Relaxed surfaces of AlP (P2/m)

Miller indices refer to the conventional cell with roughly a = 6.4 Å, b = 3.9 Å, c = 47.1 Å, beta = 93.5°. A slab's termination, or an adsorbate's site, needn't be the most stable one. Unless it was free, the lattice is the bulk crystal's, which may come from another functional.

A (001) slab (28 Al and 28 P atoms), relaxed in r2SCAN:
56
Lattice="3.8685 0 0 0 6.3627 0 0 0 58.7618" pbc="T T F"
P 0 6.177 6.875
Al 0 4.038 7.558
Al 1.934 0.426 8.074
P 1.934 2.867 8.161
Al 1.934 3.694 10.428
P 1.934 6.074 10.373
Al 0 0.479 11.5
P 0 2.871 11.517
Al 0 3.681 13.747
P 0 6.061 13.741
Al 1.934 0.494 14.856
P 1.934 2.877 14.856
Al 1.934 3.678 17.088
P 1.934 6.06 17.088
Al 0 0.496 18.202
P 0 2.878 18.201
Al 0 3.676 20.434
P 0 6.058 20.433
Al 1.934 0.495 21.546
P 1.934 2.877 21.548
Al 1.934 3.675 23.781
P 1.934 6.057 23.776
Al 0 0.496 24.887
P 0 2.877 24.898
Al 0 3.675 27.133
P 0 6.044 27.114
Al 1.934 0.507 28.181
P 1.934 2.889 28.217
P 1.934 0.246 30.545
Al 1.934 2.628 30.581
P 0 3.454 31.648
Al 0 5.822 31.629
P 0 0.258 33.864
Al 0 2.639 33.875
P 1.934 3.44 34.986
Al 1.934 5.823 34.981
P 1.934 0.258 37.213
Al 1.934 2.64 37.216
P 0 3.439 38.329
Al 0 5.822 38.328
P 0 0.257 40.56
Al 0 2.639 40.56
P 1.934 3.438 41.674
Al 1.934 5.82 41.674
P 1.934 0.258 43.906
Al 1.934 2.641 43.906
P 0 3.436 45.021
Al 0 5.816 45.015
P 0 0.264 47.245
Al 0 2.656 47.262
Al 1.934 5.804 48.334
P 1.934 3.423 48.388
P 1.934 0.268 50.601
Al 1.934 2.709 50.688
Al 0 5.459 51.204
P 0 3.321 51.887
